Relaxed structures from a DFT study of interstitial Li at the coherent twin boundary on (111) in ZnSe (F-43m)

They can include metastable forms and reference structures, such as a clean host or a free molecule. Learned potentials proposed many of the starting structures, and made any amorphous part.

A guest at one site (LiSe120Zn120, charge +1), relaxed in r2SCAN:
241
Lattice="12.0207 -6.9402 0 0 13.8803 0 0 0 32.7394" pbc="T T T"
Se 6.01 -3.47 2.434
Se 10.016 -3.469 2.435
Se 0 0 2.437
Se 4.007 0 2.437
Se 8.014 0.001 2.434
Se 2.003 3.47 2.437
Se 6.011 3.471 2.435
Se 10.017 3.47 2.434
Se -0.001 6.94 2.434
Se 4.007 6.94 2.434
Se 8.013 6.941 2.434
Se 2.003 10.409 2.435
Zn 8.012 -4.627 3.24
Zn 12.018 -4.625 3.236
Zn 6.012 -1.157 3.238
Zn 10.016 -1.155 3.24
Zn 4.009 2.315 3.236
Zn 8.015 2.313 3.24
Zn 2.003 5.786 3.238
Zn 6.011 5.785 3.24
Zn 10.015 5.783 3.238
Zn -0.001 9.253 3.24
Zn 4.007 9.253 3.24
Zn 2.003 12.721 3.236
Se 8.011 -4.626 5.703
Se 12.012 -4.622 5.706
Se 6.013 -1.158 5.702
Se 10.015 -1.155 5.703
Se 4.015 2.318 5.707
Se 8.016 2.314 5.703
Se 2.003 5.787 5.702
Se 6.012 5.785 5.703
Se 10.014 5.782 5.702
Se 0 9.251 5.703
Se 4.007 9.251 5.703
Se 2.003 12.714 5.706
Zn 2.003 1.157 6.437
Zn 4.016 -2.319 6.51
Zn 8.016 -2.314 6.518
Zn 6.02 1.152 6.51
Zn 10.017 1.157 6.518
Zn 0 4.638 6.51
Zn 4.007 4.638 6.51
Zn 8.012 4.626 6.518
Zn 12.012 4.621 6.51
Zn 2.003 8.099 6.518
Zn 6.01 8.097 6.519
Zn 10.008 8.092 6.509
Se 8.014 -2.313 8.988
Se 12.019 -2.295 8.982
Se 6.029 1.149 8.983
Se 2.004 1.157 8.976
Se 10.018 1.157 8.988
Se 4.01 4.646 8.983
Se 8.014 4.627 8.988
Se 12.006 4.615 8.982
Se 2.004 8.097 8.988
Se 6.011 8.097 8.988
Se 10 8.089 8.982
Se 4.023 11.556 8.982
Zn 8.004 -4.621 9.807
Zn 11.96 -4.591 9.76
Zn 6.016 -1.16 9.809
Zn 10.007 -1.151 9.807
Zn 4.07 2.35 9.762
Zn 8.025 2.32 9.807
Zn 2.004 5.79 9.81
Zn 6.022 5.79 9.807
Zn 10.012 5.78 9.81
Zn 0 9.241 9.807
Zn 4.007 9.241 9.807
Zn 2.004 12.652 9.761
Li 2.004 1.157 11.447
Se 12.007 -4.619 12.274
Se 6.029 -1.167 12.264
Se 10.022 -1.151 12.263
Se 4.022 2.322 12.274
Se 8.017 2.307 12.263
Se 12.014 2.314 12.263
Se 2.004 5.804 12.265
Se 6.007 5.79 12.263
Se 10 5.773 12.265
Se 8.012 9.247 12.263
Se 4.015 9.255 12.263
Se 2.004 12.707 12.274
Zn 9.952 -3.432 13.124
Zn 4.068 -0.035 13.144
Zn 8.022 0 13.105
Zn 12.017 0.007 13.105
Zn 2.003 3.541 13.145
Zn 6.077 3.508 13.124
Zn 10.014 3.463 13.105
Zn 4.012 6.947 13.105
Zn 8.007 6.941 13.105
Zn 11.96 6.905 13.144
Zn 2.004 10.334 13.124
Zn 6.015 10.404 13.105
Se 6.014 -3.471 15.547
Se 8.018 -0.002 15.547
Se 10.014 3.469 15.547
Se 0.001 6.945 15.547
Se 4.007 6.945 15.547
Se 8.011 6.939 15.547
Se 10.021 -3.471 15.553
Se 4.01 -0.001 15.565
Se 2.004 3.474 15.566
Se 6.008 3.469 15.553
Se 12.018 6.939 15.565
Se 2.004 10.414 15.553
Zn 8.013 -2.312 16.38
Zn 12.017 -2.301 16.384
Zn 2.004 1.157 16.384
Zn 6.023 1.155 16.383
Zn 10.018 1.157 16.379
Zn 4.012 4.639 16.383
Zn 8.016 4.628 16.381
Zn 12.013 4.618 16.383
Zn 2.004 8.096 16.38
Zn 6.011 8.097 16.379
Zn 10.005 8.095 16.384
Zn 4.015 11.558 16.383
Se 10.016 -5.783 18.823
Se 4.008 -2.314 18.822
Se 8.014 -2.313 18.821
Se 2.004 1.157 18.822
Se 6.012 1.157 18.822
Se 10.017 1.157 18.821
Se -0.001 4.628 18.823
Se 4.008 4.628 18.823
Se 8.014 4.627 18.821
Se 2.004 8.098 18.821
Se 6.011 8.097 18.821
Se 0 11.566 18.823
Zn 8.012 -4.626 19.647
Zn 2.004 -1.158 19.646
Zn 6.012 -1.157 19.646
Zn 10.016 -1.155 19.647
Zn -0.001 2.315 19.646
Zn 4.009 2.315 19.646
Zn 8.016 2.314 19.647
Zn 2.004 5.785 19.646
Zn 6.012 5.785 19.647
Zn 10.017 5.783 19.646
Zn 0 9.252 19.647
Zn 4.008 9.252 19.647
Se 8.014 -4.626 22.09
Se 2.004 -1.156 22.089
Se 6.01 -1.156 22.089
Se 10.017 -1.156 22.09
Se 0 2.314 22.089
Se 4.007 2.314 22.089
Se 8.014 2.314 22.09
Se 2.003 5.784 22.089
Se 6.011 5.784 22.09
Se 10.017 5.784 22.089
Se 0 9.254 22.09
Se 4.007 9.254 22.09
Zn 6.01 -3.47 22.916
Zn 10.017 -3.47 22.915
Zn 0 0 22.915
Zn 4.007 0 22.915
Zn 8.014 0 22.916
Zn 2.003 3.471 22.915
Zn 6.01 3.471 22.915
Zn 10.017 3.471 22.916
Zn 0 6.94 22.916
Zn 4.007 6.941 22.916
Zn 8.014 6.941 22.916
Zn 2.003 10.411 22.915
Se 6.01 -3.47 25.369
Se 10.017 -3.47 25.369
Se 0 0 25.368
Se 4.007 0 25.368
Se 8.014 0 25.369
Se 2.003 3.47 25.368
Se 6.01 3.47 25.369
Se 10.017 3.471 25.369
Se 0 6.941 25.369
Se 4.007 6.941 25.369
Se 8.014 6.941 25.369
Se 2.003 10.411 25.369
Zn 8.014 -4.626 26.187
Zn 2.003 -1.156 26.187
Zn 6.01 -1.156 26.187
Zn 10.017 -1.156 26.187
Zn 0 2.314 26.187
Zn 4.007 2.314 26.187
Zn 8.014 2.314 26.187
Zn 2.003 5.784 26.187
Zn 6.01 5.784 26.187
Zn 10.017 5.784 26.187
Zn 0 9.254 26.187
Zn 4.007 9.254 26.187
Se 8.014 -4.627 28.638
Se 2.003 -1.156 28.638
Se 6.01 -1.156 28.638
Se 10.017 -1.157 28.638
Se 0 2.314 28.638
Se 4.006 2.314 28.638
Se 8.013 2.314 28.638
Se 2.003 5.784 28.638
Se 6.01 5.784 28.638
Se 10.017 5.784 28.638
Se 0 9.254 28.638
Se 4.006 9.254 28.638
Zn 10.017 -5.783 29.45
Zn 4.007 -2.313 29.45
Zn 8.014 -2.313 29.45
Zn 2.003 1.157 29.45
Zn 6.01 1.157 29.45
Zn 10.017 1.157 29.449
Zn 0 4.627 29.45
Zn 4.006 4.627 29.45
Zn 8.013 4.627 29.449
Zn 2.003 8.097 29.449
Zn 6.01 8.097 29.449
Zn 0 11.567 29.45
Se 10.017 -5.783 31.906
Se 4.006 -2.313 31.906
Se 8.013 -2.313 31.906
Se 2.003 1.157 31.906
Se 6.01 1.157 31.906
Se 10.017 1.157 31.905
Se 0 4.627 31.906
Se 4.006 4.627 31.906
Se 8.013 4.627 31.906
Se 2.003 8.097 31.906
Se 6.01 8.097 31.905
Se 0 11.567 31.906
Zn 6.01 -3.47 32.713
Zn 10.017 -3.47 32.714
Zn 0 0 32.714
Zn 4.006 0 32.714
Zn 8.014 0 32.713
Zn 2.003 3.47 32.714
Zn 6.01 3.47 32.714
Zn 10.017 3.47 32.713
Zn -0.001 6.941 32.713
Zn 4.007 6.941 32.713
Zn 8.013 6.941 32.713
Zn 2.003 10.41 32.714

A guest at one site (LiSe120Zn120, charge +1), relaxed in r2SCAN:
241
Lattice="12.0207 -6.9402 0 0 13.8803 0 0 0 32.7394" pbc="T T T"
Se 6.011 -3.47 2.438
Se 10.003 -3.458 2.433
Se 0 0 2.429
Se 4.025 0.007 2.433
Se 8.014 0 2.438
Se 2.018 3.482 2.433
Se 6.01 3.47 2.438
Se 10.015 3.452 2.433
Se 0 6.941 2.438
Se 4.007 6.94 2.438
Se 7.997 6.947 2.433
Se 2.007 10.392 2.433
Zn 2.065 -1.192 3.212
Zn 0 2.385 3.212
Zn 9.956 5.748 3.212
Zn 8.009 -4.623 3.258
Zn 6.022 -1.163 3.256
Zn 10.018 -1.144 3.256
Zn 4.013 2.317 3.258
Zn 8.003 2.307 3.256
Zn 2.004 5.796 3.256
Zn 6 5.777 3.256
Zn 0 9.247 3.258
Zn 4.018 9.248 3.256
Li 0 0 4.9
Se 7.996 -4.616 5.713
Se 2.018 -1.165 5.725
Se 10.01 -1.158 5.713
Se 6.013 -1.149 5.713
Se 0 2.33 5.725
Se 4.026 2.324 5.713
Se 8.019 2.308 5.713
Se 2.011 5.782 5.713
Se 6.008 5.791 5.713
Se 10.003 5.776 5.725
Se 0 9.233 5.713
Se 4.002 9.248 5.713
Zn 9.955 -5.747 6.601
Zn 4.073 -2.351 6.578
Zn 8.01 -2.306 6.561
Zn 2.066 1.193 6.601
Zn 6.019 1.157 6.561
Zn 10.014 1.15 6.56
Zn 4.012 4.634 6.561
Zn 7.948 4.589 6.578
Zn 0 4.703 6.578
Zn 2.008 8.09 6.561
Zn 6.003 8.098 6.561
Zn 0 11.495 6.601
Se 10.014 -5.781 9.026
Se 4.009 -2.314 9.013
Se 8.013 -2.312 9.008
Se 2.008 1.16 9.026
Se 6.012 1.158 9.008
Se 10.017 1.156 9.008
Se 0 4.629 9.013
Se 4.008 4.628 9.008
Se 8.013 4.626 9.013
Se 2.004 8.096 9.008
Se 6.01 8.098 9.008
Se 0 11.563 9.026
Zn 8.002 -4.619 9.848
Zn 2.008 -1.159 9.846
Zn 6.015 -1.153 9.842
Zn 10.013 -1.154 9.842
Zn 0 2.319 9.846
Zn 4.019 2.321 9.848
Zn 8.015 2.308 9.842
Zn 2.009 5.786 9.842
Zn 6.006 5.787 9.842
Zn 10.013 5.781 9.846
Zn 0 9.24 9.848
Zn 4.006 9.249 9.842
Se 8.013 -4.625 12.286
Se 2.005 -1.157 12.283
Se 6.011 -1.156 12.282
Se 10.017 -1.156 12.282
Se 0 2.315 12.283
Se 4.009 2.315 12.286
Se 8.014 2.314 12.282
Se 2.004 5.784 12.282
Se 6.011 5.784 12.282
Se 10.017 5.783 12.283
Se 0 9.252 12.286
Se 4.007 9.254 12.282
Zn 6.009 -3.469 13.109
Zn 10.016 -3.468 13.108
Zn 0 0 13.107
Zn 4.009 0.001 13.108
Zn 8.014 0 13.108
Zn 2.005 3.472 13.108
Zn 6.012 3.471 13.109
Zn 10.017 3.469 13.108
Zn 0 6.938 13.109
Zn 4.007 6.941 13.107
Zn 8.012 6.941 13.108
Zn 2.004 10.409 13.108
Se 6.01 -3.47 15.553
Se 10.018 -3.47 15.552
Se 0 0 15.55
Se 4.007 0 15.552
Se 8.014 0 15.551
Se 2.004 3.47 15.552
Se 6.011 3.471 15.553
Se 10.017 3.47 15.552
Se 0 6.94 15.553
Se 4.007 6.94 15.551
Se 8.014 6.94 15.552
Se 2.004 10.411 15.552
Zn 10.017 -5.783 16.372
Zn 4.007 -2.313 16.373
Zn 8.014 -2.313 16.372
Zn 2.004 1.157 16.372
Zn 6.011 1.157 16.372
Zn 10.017 1.157 16.372
Zn 0 4.627 16.373
Zn 4.007 4.627 16.372
Zn 8.014 4.627 16.373
Zn 2.004 8.097 16.372
Zn 6.01 8.097 16.372
Zn 0 11.567 16.372
Se 10.018 -5.783 18.82
Se 4.007 -2.313 18.821
Se 8.014 -2.313 18.82
Se 2.003 1.157 18.82
Se 6.01 1.157 18.82
Se 10.017 1.157 18.82
Se 0 4.627 18.821
Se 4.007 4.627 18.82
Se 8.014 4.627 18.821
Se 2.004 8.097 18.82
Se 6.01 8.097 18.82
Se 0 11.567 18.82
Zn 8.014 -4.627 19.636
Zn 2.003 -1.157 19.636
Zn 6.01 -1.157 19.636
Zn 10.017 -1.157 19.636
Zn 0 2.313 19.636
Zn 4.007 2.313 19.636
Zn 8.014 2.313 19.636
Zn 2.004 5.783 19.636
Zn 6.01 5.784 19.636
Zn 10.018 5.784 19.636
Zn 0 9.254 19.636
Zn 4.007 9.254 19.636
Se 8.014 -4.627 22.088
Se 2.003 -1.157 22.088
Se 6.01 -1.157 22.088
Se 10.017 -1.157 22.088
Se 0 2.313 22.088
Se 4.007 2.313 22.088
Se 8.014 2.313 22.088
Se 2.003 5.783 22.088
Se 6.01 5.783 22.088
Se 10.017 5.784 22.088
Se 0 9.254 22.088
Se 4.007 9.254 22.088
Zn 6.01 -3.47 22.905
Zn 10.017 -3.47 22.905
Zn 0 0 22.906
Zn 4.007 0 22.905
Zn 8.014 0 22.905
Zn 2.003 3.47 22.905
Zn 6.01 3.47 22.905
Zn 10.017 3.47 22.905
Zn 0 6.94 22.905
Zn 4.007 6.94 22.905
Zn 8.014 6.94 22.905
Zn 2.003 10.41 22.905
Se 6.011 -3.47 25.367
Se 10.017 -3.47 25.368
Se 0 0 25.368
Se 4.006 0 25.368
Se 8.014 0 25.367
Se 2.003 3.47 25.368
Se 6.01 3.47 25.367
Se 10.017 3.47 25.368
Se 0 6.94 25.367
Se 4.007 6.94 25.367
Se 8.014 6.94 25.367
Se 2.003 10.41 25.368
Zn 8.014 -4.627 26.177
Zn 2.003 -1.157 26.178
Zn 6.01 -1.157 26.176
Zn 10.017 -1.157 26.176
Zn 0 2.313 26.178
Zn 4.007 2.313 26.177
Zn 8.014 2.313 26.176
Zn 2.003 5.784 26.176
Zn 6.01 5.783 26.176
Zn 10.017 5.783 26.178
Zn 0 9.254 26.177
Zn 4.007 9.253 26.176
Se 8.013 -4.626 28.637
Se 2.003 -1.157 28.639
Se 6.01 -1.157 28.636
Se 10.017 -1.157 28.636
Se 0 2.313 28.639
Se 4.008 2.314 28.637
Se 8.014 2.313 28.636
Se 2.004 5.783 28.636
Se 6.01 5.784 28.636
Se 10.017 5.783 28.638
Se 0 9.253 28.637
Se 4.007 9.253 28.636
Zn 10.016 -5.783 29.438
Zn 4.008 -2.314 29.44
Zn 8.013 -2.312 29.441
Zn 2.005 1.158 29.438
Zn 6.011 1.156 29.441
Zn 10.017 1.156 29.441
Zn 0 4.628 29.44
Zn 4.007 4.628 29.441
Zn 8.012 4.626 29.44
Zn 2.004 8.096 29.441
Zn 6.009 8.097 29.441
Zn 0 11.565 29.438
Se 10.01 -5.779 31.908
Se 4.01 -2.315 31.905
Se 8.012 -2.312 31.904
Se 2.011 1.161 31.908
Se 6.013 1.158 31.904
Se 10.017 1.154 31.904
Se 0 4.63 31.905
Se 4.009 4.628 31.904
Se 8.011 4.625 31.905
Se 2.004 8.094 31.904
Se 6.008 8.098 31.904
Se 0 11.558 31.908
Zn 0 0 32.637
Zn 6.013 -3.471 32.714
Zn 10.017 -3.46 32.706
Zn 4.016 -0.004 32.706
Zn 8.014 0 32.714
Zn 2.004 3.48 32.706
Zn 6.008 3.469 32.714
Zn 10.009 3.464 32.706
Zn 0 6.943 32.714
Zn 4.007 6.94 32.714
Zn 8.005 6.936 32.706
Zn 2.012 10.405 32.706

A guest at one site (LiSe120Zn120, charge +1), relaxed in r2SCAN:
241
Lattice="12.0207 -6.9402 0 0 13.8803 0 0 0 32.7394" pbc="T T T"
Se 12.017 -6.938 2.442
Se 6.007 -3.467 2.442
Se 10.018 -3.47 2.439
Se 4.003 0.003 2.445
Se 8.009 0.002 2.442
Se 12.017 0.003 2.428
Se 2 3.473 2.442
Se 6.006 3.473 2.442
Se 10.008 3.47 2.439
Se 4.003 6.949 2.439
Se 8.01 6.943 2.428
Se 1.999 10.414 2.442
Zn 8.013 -4.627 3.236
Zn 1.999 -1.154 3.245
Zn 6.007 -1.154 3.245
Zn 10.017 -1.155 3.236
Zn 4.003 2.317 3.245
Zn 12.014 2.313 3.236
Zn 1.998 5.79 3.236
Zn 6.008 5.79 3.236
Zn 10.009 5.786 3.236
Zn 0 2.314 3.25
Zn 8.006 2.314 3.25
Zn 4.003 9.26 3.25
Se 6.01 -1.156 5.717
Se 10.024 -1.154 5.699
Se 0.003 2.312 5.719
Se 4.003 2.32 5.717
Se 8.003 2.312 5.719
Se 12.012 2.307 5.699
Se 1.994 5.795 5.699
Se 6.012 5.795 5.699
Se 10.003 5.787 5.699
Se 8.015 9.247 5.699
Se 4.003 9.264 5.719
Se 1.997 12.725 5.717
Zn 4.003 -2.304 6.521
Zn 8.025 -2.319 6.482
Zn 2.005 1.156 6.521
Zn 6.001 1.156 6.521
Zn 10.01 1.155 6.521
Zn 0.002 4.629 6.521
Zn 4.003 4.647 6.482
Zn 8.005 4.629 6.521
Zn 12.002 4.621 6.482
Zn 1.997 8.105 6.521
Zn 6.009 8.105 6.521
Zn 10.017 8.095 6.521
Se 8.091 -2.358 8.959
Se 4.003 -2.281 9.017
Se 2.026 1.144 9.017
Se 5.98 1.144 9.017
Se 9.997 1.147 8.99
Se 0.016 4.621 8.99
Se 7.99 4.621 8.99
Se 11.935 4.582 8.958
Se 4.003 4.724 8.958
Se 1.997 8.121 8.99
Se 6.009 8.12 8.99
Se 10.03 8.087 8.99
Zn 12.016 -4.624 9.829
Zn 6.154 -1.24 9.758
Zn 10.052 -1.152 9.828
Zn 8.01 2.316 9.829
Zn 11.999 2.282 9.828
Zn 4.003 2.487 9.758
Zn 1.979 5.819 9.828
Zn 6.027 5.818 9.828
Zn 9.975 5.788 9.828
Zn 8.028 9.222 9.828
Zn 4.003 9.255 9.829
Zn 1.851 12.641 9.758
Li 4.003 0.003 10.635
Se 8.008 -4.622 12.273
Se 12.011 -4.621 12.272
Se 10.01 -1.153 12.273
Se 2.022 -1.142 12.251
Se 5.985 -1.141 12.251
Se 4.003 2.29 12.251
Se 8.016 2.319 12.272
Se 12.019 2.318 12.273
Se 2.001 5.783 12.273
Se 6.006 5.783 12.273
Se 10.017 5.787 12.273
Se 4.003 9.25 12.272
Zn 12.011 -6.926 13.096
Zn 10.007 -3.464 13.105
Zn 8.016 0.014 13.096
Zn 12.017 0.003 13.105
Zn 1.986 3.472 13.096
Zn 6.02 3.472 13.096
Zn 10.02 3.476 13.105
Zn 4.003 6.935 13.105
Zn 8.01 6.943 13.105
Zn 2.007 10.402 13.096
Zn 5.999 10.402 13.096
Zn 4.003 0.002 13.272
Se 6.008 -3.464 15.539
Se 10.014 -3.468 15.547
Se 8.008 -0.001 15.539
Se 12.016 0.003 15.546
Se 2.003 3.473 15.539
Se 6.002 3.473 15.539
Se 10.012 3.472 15.547
Se 4.003 6.944 15.547
Se 8.009 6.943 15.546
Se 12.018 6.939 15.539
Se 1.997 10.416 15.539
Se 4.003 0.003 15.642
Zn 10.012 -5.782 16.372
Zn 8.013 -2.313 16.376
Zn 12.017 -2.31 16.372
Zn 1.967 1.178 16.397
Zn 6.038 1.178 16.397
Zn 10.013 1.159 16.372
Zn 4.003 4.633 16.376
Zn 8.009 4.63 16.372
Zn 12.013 4.628 16.376
Zn 1.998 8.099 16.372
Zn 6.007 8.099 16.372
Zn 4.003 11.533 16.397
Se 10.013 -5.781 18.815
Se 8.01 -2.311 18.817
Se 12.017 -2.311 18.815
Se 1.994 1.162 18.833
Se 6.011 1.162 18.833
Se 10.012 1.159 18.815
Se 4.002 4.63 18.817
Se 8.009 4.629 18.815
Se 12.016 4.629 18.817
Se 1.999 8.1 18.815
Se 6.006 8.1 18.815
Se 4.002 11.564 18.833
Zn 8.01 -4.625 19.641
Zn 12.009 -4.62 19.65
Zn 6.009 -1.156 19.647
Zn 10.014 -1.154 19.641
Zn 4.002 2.32 19.647
Zn 8.016 2.32 19.65
Zn 12.016 2.315 19.641
Zn 1.998 5.787 19.641
Zn 6.007 5.787 19.641
Zn 10.011 5.787 19.641
Zn 4.002 9.248 19.65
Zn 1.995 12.724 19.647
Se 8.009 -4.624 22.087
Se 12.014 -4.623 22.093
Se 1.998 -1.154 22.091
Se 6.006 -1.154 22.091
Se 10.013 -1.154 22.087
Se 4.002 2.317 22.091
Se 8.011 2.317 22.093
Se 12.016 2.316 22.087
Se 1.998 5.786 22.087
Se 6.006 5.786 22.087
Se 10.012 5.786 22.087
Se 4.002 9.254 22.093
Zn 12.015 -6.937 22.915
Zn 6.006 -3.468 22.915
Zn 10.01 -3.466 22.916
Zn 4.002 0.003 22.916
Zn 8.01 0.003 22.915
Zn 12.016 0.003 22.913
Zn 1.998 3.474 22.915
Zn 6.006 3.474 22.915
Zn 10.015 3.474 22.916
Zn 4.002 6.94 22.916
Zn 8.009 6.943 22.913
Zn 1.998 10.412 22.915
Se 12.016 -6.938 25.37
Se 6.006 -3.467 25.37
Se 10.012 -3.467 25.37
Se 4.002 0.003 25.371
Se 8.009 0.003 25.37
Se 12.016 0.003 25.369
Se 1.999 3.473 25.37
Se 6.006 3.473 25.37
Se 10.013 3.473 25.37
Se 4.002 6.942 25.37
Se 8.009 6.943 25.369
Se 1.998 10.413 25.37
Zn 8.009 -4.624 26.188
Zn 12.016 -4.624 26.186
Zn 1.999 -1.154 26.188
Zn 6.006 -1.154 26.188
Zn 10.013 -1.154 26.188
Zn 4.002 2.317 26.188
Zn 8.009 2.316 26.186
Zn 12.016 2.316 26.188
Zn 1.999 5.787 26.188
Zn 6.006 5.787 26.188
Zn 10.012 5.787 26.188
Zn 4.002 9.257 26.186
Se 8.01 -4.624 28.64
Se 12.017 -4.624 28.639
Se 1.998 -1.154 28.641
Se 6.006 -1.154 28.641
Se 10.013 -1.154 28.64
Se 4.002 2.317 28.641
Se 8.008 2.316 28.639
Se 12.016 2.316 28.64
Se 1.999 5.787 28.64
Se 6.005 5.787 28.64
Se 10.012 5.786 28.64
Se 4.002 9.258 28.639
Zn 10.014 -5.781 29.45
Zn 12.017 -2.311 29.45
Zn 10.012 1.16 29.45
Zn 8.009 4.629 29.45
Zn 1.999 8.101 29.45
Zn 6.005 8.101 29.45
Zn 4.002 -2.31 29.452
Zn 8.01 -2.311 29.453
Zn 1.999 1.159 29.452
Zn 6.005 1.159 29.452
Zn 4.002 4.63 29.453
Zn 12.016 4.629 29.453
Se 10.015 -5.781 31.907
Se 4.003 -2.31 31.911
Se 8.011 -2.311 31.911
Se 12.018 -2.312 31.907
Se 2 1.159 31.911
Se 6.005 1.159 31.911
Se 10.011 1.159 31.907
Se 4.003 4.631 31.911
Se 8.008 4.628 31.907
Se 12.015 4.629 31.911
Se 2 8.102 31.907
Se 6.005 8.102 31.907
Zn 12.017 -6.938 32.718
Zn 6.006 -3.466 32.718
Zn 10.015 -3.468 32.717
Zn 4.003 0.003 32.72
Zn 8.009 0.003 32.718
Zn 12.016 0.003 32.708
Zn 2 3.473 32.718
Zn 6.005 3.473 32.718
Zn 10.011 3.472 32.717
Zn 4.003 6.946 32.717
Zn 8.01 6.943 32.708
Zn 1.999 10.414 32.718
